Relaxed structures: I-42d CdSnAs2(100) on Cmce Ba2PdF6(100)

1 cell of CdSnAs2(100) on 2 of Ba2PdF6(100), with [010] along [010]; the film is strained by +2.4% and +0.3% in the plane and −1.7% along its normal. The learned potential PET-MAD placed the film on the substrate, for up to three pairs of terminations. DFT then relaxed up to 6 Å on each side of the interface, with the rest of the substrate held and the rest of the film rigid, and the same atoms of each slab alone.

The interface (32 As, 24 Ba, 16 Cd, 72 F, 12 Pd and 16 Sn atoms), relaxed in r2SCAN+rVV10:
172
Lattice="0 6.141 0 -12.2795 0 0 0 0 64" pbc="T T F"
F -10.785 1.486 7.18
F -4.645 1.486 7.18
F -7.624 4.646 7.184
F -1.484 4.646 7.184
Ba -12.274 3.067 8.403
Ba -6.134 3.067 8.403
Ba -9.207 6.137 8.402
Ba -3.067 6.137 8.402
F -7.14 1 9.749
F -1 1 9.749
F -11.277 5.144 9.743
F -5.137 5.144 9.743
F -10.194 2.078 9.806
F -4.054 2.078 9.806
F -8.208 4.059 9.812
F -2.068 4.059 9.812
Pd -12.278 0 11.157
Pd -6.138 0 11.157
Pd -9.205 3.067 11.187
Pd -3.066 3.067 11.187
F -7.126 0.982 12.572
F -0.986 0.982 12.572
F -10.196 2.089 12.572
F -4.056 2.089 12.572
F -8.223 4.052 12.572
F -2.084 4.052 12.572
F -11.293 5.159 12.572
F -5.154 5.159 12.572
Ba -9.21 0 13.902
Ba -3.07 0 13.902
Ba -6.14 3.071 13.902
Ba 0 3.071 13.902
F -10.745 1.502 15.431
F -4.605 1.502 15.431
F -7.675 1.568 15.431
F -1.535 1.568 15.431
F -10.745 4.573 15.431
F -7.675 4.639 15.431
F -4.605 4.573 15.431
F -1.535 4.639 15.431
Ba -6.14 0 16.96
Ba 0 0 16.96
Ba -9.21 3.071 16.96
Ba -3.07 3.071 16.96
F -8.223 0.982 18.29
F -2.084 0.982 18.29
F -11.293 2.089 18.29
F -5.154 2.089 18.29
F -7.126 4.052 18.29
F -0.986 4.052 18.29
F -10.196 5.159 18.29
F -4.056 5.159 18.29
Pd -9.21 0 19.694
Pd -3.07 0 19.694
Pd -6.14 3.071 19.694
Pd 0 3.071 19.694
F -8.223 0.982 21.097
F -2.084 0.982 21.097
F -11.293 2.089 21.097
F -5.154 2.089 21.097
F -7.126 4.052 21.097
F -0.986 4.052 21.097
F -10.196 5.159 21.097
F -4.056 5.159 21.097
Ba -6.14 0 22.427
Ba 0 0 22.427
Ba -9.21 3.071 22.427
Ba -3.07 3.071 22.427
F -10.745 1.502 23.956
F -4.605 1.502 23.956
F -7.675 1.568 23.956
F -1.535 1.568 23.956
F -10.745 4.573 23.956
F -7.675 4.639 23.956
F -4.605 4.573 23.956
F -1.535 4.639 23.956
Ba -9.21 0 25.485
Ba -3.07 0 25.485
Ba -6.14 3.071 25.485
Ba 0 3.071 25.485
F -3.986 2.146 26.709
F -1.026 1.04 26.843
F -8.215 4.05 26.776
F -11.291 5.161 26.804
F -7.149 1.001 26.891
F -10.219 2.084 26.877
F -2.032 4.123 26.943
F -5.145 5.151 26.885
Pd -9.171 3.105 28.232
Pd -3.111 3.053 28.23
Pd -0.033 6.131 28.241
Pd -6.123 0.025 28.327
F -4.158 1.945 29.531
F -8.1 4.09 29.624
F -1.055 0.971 29.73
F -11.304 5.06 29.678
F -7.108 1.047 29.836
F -10.159 2.224 29.753
F -2.274 3.973 29.811
F -5.106 5.195 29.843
Ba -9.268 0.009 30.702
Ba -0.096 3.06 30.773
Ba -6.05 3.097 30.927
Ba -3.035 0.021 31
F -11.197 1.133 32.222
F -4.061 1.955 32.332
F -7.935 4.68 32.393
F -1.053 4.88 32.373
As -7.841 1.66 33.611
As -4.692 4.83 33.736
Sn -10.406 2.314 33.923
Sn -7.189 5.234 34.347
Cd -0.166 4.742 34.396
Cd -4.126 2.38 34.55
As -10.982 0.341 35.609
As -8.108 3.061 35.598
As -4.766 0.127 35.741
As -1.801 3.168 35.67
Sn -0.235 1.717 37.225
Sn -3.169 4.791 37.232
Cd -6.433 1.854 37.271
Cd -9.575 4.926 37.266
As -1.701 0.166 38.709
As -10.933 3.22 38.739
As -4.748 3.252 38.739
As -7.84 0.165 38.754
Sn -9.377 1.706 40.232
Sn -6.302 4.766 40.232
Cd -0.171 4.786 40.249
Cd -3.23 1.688 40.25
As -4.793 0.149 41.748
As -10.888 0.181 41.748
As -7.84 3.236 41.718
As -1.7 3.236 41.763
Sn -0.163 1.695 43.241
Sn -3.238 4.776 43.241
Cd -6.311 1.715 43.258
Cd -9.37 4.758 43.259
As -1.701 0.166 44.727
As -7.84 0.165 44.772
As -10.933 3.22 44.757
As -4.748 3.252 44.756
Sn -9.377 1.706 46.25
Sn -6.302 4.766 46.25
Cd -3.23 1.688 46.268
Cd -0.171 4.786 46.267
As -7.84 3.236 47.735
As -4.793 0.149 47.766
As -10.888 0.181 47.765
As -1.7 3.236 47.781
Cd -6.311 1.715 49.276
Sn -0.163 1.695 49.259
Cd -9.37 4.758 49.277
Sn -3.238 4.776 49.258
As -1.701 0.166 50.744
As -7.84 0.165 50.79
As -10.933 3.22 50.775
As -4.748 3.252 50.774
Cd -3.311 1.574 52.197
Sn -9.326 1.735 52.278
Sn -6.303 4.819 52.315
Cd -0.108 4.856 52.297
As -1.698 3.108 53.501
As -10.873 0.326 53.819
As -4.634 0.007 53.864
As -7.822 3.259 53.895
Cd -5.478 2.298 54.853
Cd -10.003 4.346 55.064
Sn -0.413 1.618 55.241
Sn -3.302 4.243 55.227
As -1.333 5.479 56.694
As -11.896 3.716 56.799

The strained slab of I-42d CdSnAs2(100) alone (32 As, 16 Cd and 16 Sn atoms), relaxed in r2SCAN+rVV10:
64
Lattice="0 6.141 0 -12.2795 0 0 0 0 38.4" pbc="T T F"
As -5.769 2.807 7.156
As -7.48 1.012 7.275
Sn -6.556 4.888 8.736
Sn -9.446 2.234 8.767
Cd -3.887 2.156 8.877
Cd -11.608 4.17 9.055
As -1.696 3.236 10.032
As -10.836 0.339 10.077
As -4.739 0.039 10.156
As -7.862 3.417 10.474
Sn -0.204 1.683 11.632
Cd -6.256 1.665 11.654
Sn -3.173 4.758 11.665
Cd -9.518 4.943 11.764
As -7.854 0.192 13.2
As -1.715 0.193 13.155
As -10.947 3.247 13.185
As -4.762 3.279 13.185
Sn -9.392 1.733 14.678
Cd -3.245 1.715 14.696
Sn -6.317 4.793 14.678
Cd -0.186 4.813 14.695
As -10.902 0.209 16.193
As -4.807 0.177 16.194
As -7.855 3.264 16.164
As -1.714 3.263 16.209
Cd -6.325 1.743 17.704
Sn -0.177 1.722 17.687
Cd -9.385 4.786 17.705
Sn -3.252 4.803 17.687
As -7.854 0.192 19.218
As -1.715 0.193 19.172
As -10.947 3.247 19.203
As -4.762 3.279 19.202
Sn -9.392 1.733 20.695
Cd -3.245 1.715 20.714
Sn -6.317 4.793 20.696
Cd -0.186 4.813 20.713
As -10.902 0.209 22.211
As -4.807 0.177 22.212
As -7.855 3.264 22.181
As -1.714 3.263 22.227
Cd -6.325 1.743 23.721
Sn -0.177 1.722 23.705
Cd -9.385 4.786 23.723
Sn -3.252 4.803 23.704
As -7.854 0.192 25.235
As -1.715 0.193 25.19
As -10.947 3.247 25.221
As -4.762 3.279 25.22
Cd -3.325 1.601 26.642
Sn -9.34 1.763 26.724
Cd -0.122 4.883 26.742
Sn -6.317 4.846 26.761
As -1.712 3.136 27.947
As -4.648 0.034 28.31
As -10.888 0.354 28.265
As -7.836 3.286 28.341
Cd -5.492 2.325 29.299
Cd -10.018 4.373 29.51
Sn -0.427 1.646 29.687
Sn -3.317 4.271 29.673
As -1.347 5.507 31.14
As -11.91 3.744 31.245
